Relaxed structures: R-3c PrAlO3(10-14) on I-42d CuInS2(110)

2 cells of PrAlO3(10-14) on 2 of CuInS2(110), with [20-2-1] along [1-10]; the film is strained by +4.1% and +3.4% in the plane and −1.7% along its normal. The learned potential PET-MAD placed the film on the substrate, for up to three pairs of terminations. DFT then relaxed up to 6 Å on each side of the interface, with the rest of the substrate held and the rest of the film rigid, and the same atoms of each slab alone.

The interface (28 Al, 24 Cu, 24 In, 84 O, 28 Pr and 48 S atoms), relaxed in r2SCAN+rVV10:
236
Lattice="4.4591 6.3681 0 -9.0945 6.3681 0 0 0 56" pbc="T T F"
S 1.046 3.769 7.414
S -1.272 10.137 7.414
S -1.075 0.843 7.538
S -3.393 7.211 7.538
In -5.427 5.997 8.146
In 1.35 5.997 8.146
Cu -0.854 2.984 8.214
Cu -3.172 9.352 8.214
Cu -4.719 3.312 9.396
Cu 2.058 3.312 9.396
S -2.435 3.916 9.483
S -4.753 10.284 9.483
In -9.027 6.399 9.563
In -2.251 6.399 9.563
S -6.765 7.344 9.703
S 0.012 7.344 9.703
S -5.639 4.064 11.389
S 1.138 4.064 11.389
In -1.183 3.179 11.498
Cu -5.688 6.367 11.498
Cu 1.089 6.367 11.498
In -3.501 9.547 11.498
S -3.504 7.072 11.623
S 3.273 7.072 11.623
S -6.908 7.072 13.335
S -0.131 7.072 13.335
Cu 0 0 13.448
In -4.547 3.184 13.448
In 2.229 3.184 13.448
Cu -2.318 6.368 13.448
S -2.231 4.072 13.56
S -4.549 10.441 13.56
S -1.072 0.888 15.278
S -3.39 7.256 15.278
Cu -1.159 3.184 15.391
In -5.706 6.368 15.391
In 1.071 6.368 15.391
Cu -3.477 9.552 15.391
S 1.028 3.888 15.504
S -1.29 10.256 15.504
S -2.36 3.888 17.222
S -4.678 10.256 17.222
In 0 0 17.335
Cu -4.547 3.184 17.335
Cu 2.23 3.184 17.335
In -2.318 6.368 17.335
S -6.778 7.256 17.448
S -0.001 7.257 17.448
S -5.619 4.072 19.165
S 1.157 4.073 19.165
In -1.159 3.184 19.278
Cu -5.706 6.368 19.278
Cu 1.071 6.368 19.278
In -3.477 9.552 19.278
S -3.519 7.072 19.391
S 3.257 7.072 19.391
S -6.908 7.072 21.109
S -0.131 7.072 21.109
Cu 0 0 21.222
In -4.547 3.184 21.222
In 2.23 3.184 21.222
Cu -2.318 6.368 21.222
S -2.231 4.072 21.335
S -4.549 10.441 21.335
S -1.072 0.888 23.052
S -3.39 7.256 23.052
Cu -1.159 3.184 23.165
In -5.706 6.368 23.165
In 1.071 6.368 23.165
Cu -3.477 9.552 23.165
S 1.028 3.888 23.278
S -1.29 10.256 23.278
S -2.453 3.924 24.919
Cu -6.778 9.462 25.028
S -4.629 10.237 25.005
In -2.329 6.399 25.13
In -4.643 12.713 25.11
Cu -4.66 3.274 25.249
S -0.029 7.325 25.197
S -6.768 7.191 25.252
S 1.177 4.162 26.712
In -1.09 3.251 26.845
Cu 1.012 6.446 27.049
In -3.48 9.514 27.1
S -5.597 4.019 27.233
Cu -5.743 6.353 27.174
S -3.56 7.057 27.174
S 3.223 7.141 27.16
Cu -8.745 6.266 28.525
In 1.986 3.328 28.849
In 0.396 9.018 28.812
S -2.14 4.187 28.87
S -6.826 7.28 28.947
S -0.208 6.692 28.977
S -4.734 10.467 29.008
Cu -2.497 6.569 29.179
O 1.022 4.011 30.634
O -3.622 7.289 30.692
O -3.437 2.413 30.911
O -7.776 5.478 31.103
Pr -1.303 3.408 31.698
Pr 1.07 6.455 31.686
Pr -5.802 6.572 31.679
Pr -3.487 9.641 31.713
Al -2.518 6.597 31.928
Al 2.037 3.367 31.987
O -3.396 4.829 31.991
O 3.118 5.077 31.96
Al -9.009 6.392 32.018
O -7.934 8.008 32.015
O -1.449 8.289 31.971
Al -4.541 3.253 32.068
O -1.014 5.7 32.709
O -1.378 1.205 32.754
O -5.575 8.884 32.758
O -5.863 4.366 32.878
O 1.06 3.976 33.352
O -3.449 7.139 33.389
O 0.693 8.947 33.507
O -3.907 12.188 33.584
Al -2.397 1.767 34.437
O -1.419 3.469 34.391
Al -0.151 4.928 34.425
O 1.112 6.421 34.44
O -5.961 6.65 34.428
Al -4.692 8.105 34.431
O -3.443 9.614 34.443
Pr 1.027 1.739 34.489
Pr -3.537 4.934 34.483
Al -6.946 4.961 34.451
Pr 3.176 4.966 34.495
Pr -1.374 8.156 34.495
O -1.382 5.917 35.546
O -1.029 0.959 35.569
O -5.574 4.136 35.59
O -5.93 9.102 35.556
O 0.742 4.131 35.92
O -3.799 7.32 35.93
O 1.073 8.707 35.982
O -3.465 11.887 36.006
O 3.066 5.021 37.045
O -1.482 8.205 37.045
Al -0.121 0.151 37.078
O 1.151 1.649 37.109
Al -4.668 3.335 37.078
Pr -1.279 3.336 37.075
Al 2.108 3.335 37.078
O -3.396 4.833 37.109
Pr -5.826 6.519 37.075
Al -2.439 6.519 37.078
Pr 0.952 6.518 37.082
Pr -3.595 9.702 37.082
O -1.276 1.088 38.266
O -5.824 4.272 38.266
O -1.116 5.795 38.27
O -5.663 8.979 38.27
O 0.976 3.973 38.493
O -3.572 7.157 38.493
O 0.73 8.821 38.493
O -3.817 12.005 38.493
Al -2.408 1.724 39.684
Pr 0.983 1.722 39.688
O -1.451 3.41 39.651
Al -6.956 4.908 39.684
Pr -3.565 4.906 39.688
Al -0.178 4.907 39.684
Pr 3.211 4.908 39.681
O 1.094 6.406 39.715
O -5.998 6.594 39.651
Al -4.725 8.092 39.684
Pr -1.336 8.092 39.681
O -3.453 9.59 39.715
O -1.086 1 40.876
O -5.633 4.184 40.876
O -1.334 5.845 40.872
O -5.881 9.029 40.872
O 0.761 4.025 41.099
O -3.787 7.21 41.099
O 0.918 8.73 41.099
O -3.629 11.914 41.099
Al -0.148 0.112 42.29
O 1.125 1.61 42.321
Al -4.695 3.296 42.29
Pr -1.306 3.297 42.287
Al 2.081 3.297 42.29
O -3.423 4.794 42.321
O 3.038 4.983 42.257
Pr -5.853 6.481 42.287
Al -2.466 6.481 42.29
Pr 0.925 6.479 42.294
O -1.509 8.167 42.257
Pr -3.622 9.663 42.294
O -1.395 1.077 43.426
O -5.942 4.261 43.426
O -1.112 5.673 43.43
O -5.659 8.857 43.43
O 1.022 3.932 43.78
O -3.526 7.116 43.78
O 0.7 8.867 43.777
O -3.847 12.051 43.777
Pr 0.982 1.693 44.92
O -1.423 3.363 44.935
Pr -3.565 4.877 44.92
Al -0.198 4.888 44.928
Pr 3.176 4.896 44.925
O -5.971 6.547 44.935
Al -4.745 8.072 44.928
Pr -1.372 8.08 44.925
Al 2.032 8.065 44.928
Al -2.516 11.249 44.928
O 1.025 6.398 44.965
O -3.523 9.582 44.965
O -1.103 0.869 45.953
O -5.65 4.053 45.953
O -1.442 5.831 45.954
O -5.989 9.015 45.954
O 0.775 4.091 46.549
O -3.772 7.275 46.549
O 0.958 8.721 46.548
O -3.589 11.905 46.548
Al -0.333 0.249 47.462
O 1.043 1.621 47.537
Al -4.881 3.433 47.462
O -3.504 4.805 47.537
O 3.087 4.935 47.521
Al -2.284 6.349 47.464
O -1.46 8.119 47.521
Al -6.831 9.533 47.464
Pr -1.357 3.303 47.626
Pr 0.944 6.437 47.623
Pr -5.905 6.487 47.626
Pr -3.604 9.621 47.623
O -1.535 1.118 48.524
O -6.082 4.302 48.524
O -1.048 5.528 48.523
O -5.596 8.712 48.523

The strained slab of R-3c PrAlO3(10-14) alone (28 Al, 84 O and 28 Pr atoms), relaxed in r2SCAN+rVV10:
140
Lattice="4.4591 6.3681 0 -9.0945 6.3681 0 0 0 30.72" pbc="T T F"
O -3.288 2.344 6.559
O 0.69 4.3 6.557
O -7.835 5.529 6.559
O -3.858 7.484 6.557
Pr -1.308 3.418 7.473
Pr 1.026 6.531 7.472
Pr -5.855 6.602 7.473
Pr -3.522 9.716 7.472
O 1.145 1.698 7.577
Al -4.476 3.214 7.609
Al 1.921 3.491 7.606
O -3.402 4.881 7.577
O 3.114 5.063 7.56
Al -9.023 6.398 7.609
Al -2.627 6.675 7.606
O -1.433 8.247 7.56
O -1.314 1.156 8.507
O -5.861 4.34 8.507
O -1.091 5.762 8.507
O -5.638 8.946 8.507
O 1.094 3.972 9.131
O -3.454 7.155 9.131
O 0.713 8.96 9.133
O -3.834 12.145 9.133
Pr 1.028 1.747 10.136
Al -2.386 1.769 10.127
O -1.418 3.467 10.076
Pr -3.52 4.931 10.136
Al -0.159 4.949 10.126
Al -6.933 4.954 10.127
Pr 3.2 4.962 10.141
O 1.109 6.445 10.112
O -5.966 6.651 10.076
Al -4.706 8.133 10.126
Pr -1.347 8.146 10.141
O -3.439 9.629 10.111
O -1.388 5.928 11.249
O -5.936 9.112 11.249
O -1.027 0.971 11.253
O -5.574 4.155 11.253
O 0.72 4.165 11.63
O -3.827 7.35 11.631
O 1.058 8.724 11.639
O -3.49 11.908 11.639
O 3.062 5.034 12.72
O -1.485 8.218 12.72
Al -0.124 0.164 12.753
O 1.148 1.662 12.784
Al -4.671 3.348 12.753
Pr -1.282 3.348 12.75
Al 2.105 3.348 12.753
O -3.399 4.846 12.784
Pr -5.829 6.532 12.75
Al -2.442 6.532 12.753
Pr 0.948 6.531 12.757
Pr -3.599 9.715 12.757
O -1.28 1.101 13.941
O -5.827 4.285 13.941
O -1.12 5.808 13.946
O -5.667 8.992 13.946
O 0.972 3.986 14.168
O -3.575 7.17 14.168
O 0.727 8.834 14.168
O -3.821 12.018 14.168
O -1.455 3.423 15.326
O -6.002 6.607 15.326
Al -2.412 1.737 15.359
Pr 0.979 1.735 15.363
Al -6.959 4.921 15.359
Pr -3.568 4.919 15.363
Al -0.182 4.92 15.359
Pr 3.208 4.921 15.356
O 1.09 6.419 15.39
Al -4.729 8.104 15.359
Pr -1.34 8.105 15.356
O -3.457 9.603 15.39
O -1.337 5.858 16.547
O -5.885 9.042 16.547
O -1.089 1.013 16.552
O -5.636 4.197 16.552
O 0.757 4.038 16.774
O -3.79 7.222 16.774
O 0.915 8.742 16.774
O -3.633 11.927 16.774
O 3.035 4.995 17.932
O -1.512 8.18 17.932
Al -0.151 0.125 17.965
O 1.121 1.623 17.996
Al -4.698 3.309 17.965
Pr -1.309 3.31 17.962
Al 2.078 3.309 17.965
O -3.426 4.807 17.996
Pr -5.856 6.494 17.962
Al -2.469 6.493 17.965
Pr 0.921 6.492 17.969
Pr -3.626 9.676 17.969
O -1.398 1.09 19.101
O -5.945 4.274 19.101
O -1.115 5.686 19.105
O -5.662 8.87 19.105
O 1.018 3.945 19.455
O -3.529 7.129 19.455
O 0.697 8.88 19.452
O -3.85 12.063 19.452
Al -2.431 1.71 20.603
Pr 0.979 1.706 20.595
O -1.427 3.376 20.61
Al -6.978 4.894 20.603
Pr -3.569 4.89 20.595
Al -0.201 4.9 20.603
Pr 3.172 4.909 20.6
O 1.021 6.411 20.64
O -5.974 6.56 20.61
Al -4.749 8.084 20.603
Pr -1.375 8.093 20.6
O -3.526 9.595 20.64
O -1.107 0.882 21.628
O -5.654 4.066 21.628
O -1.445 5.844 21.629
O -5.992 9.028 21.629
O 0.772 4.104 22.224
O -3.775 7.288 22.224
O 0.954 8.734 22.223
O -3.593 11.918 22.223
Al -0.337 0.262 23.138
Al -4.884 3.446 23.138
Al -2.288 6.362 23.139
Al -6.835 9.546 23.139
O 1.04 1.634 23.212
O -3.508 4.818 23.212
O 3.083 4.948 23.196
O -1.464 8.132 23.196
Pr -1.361 3.316 23.302
Pr 0.94 6.45 23.298
Pr -5.908 6.5 23.302
Pr -3.607 9.633 23.298
O -1.538 1.131 24.2
O -6.086 4.315 24.2
O -1.052 5.541 24.198
O -5.599 8.725 24.198
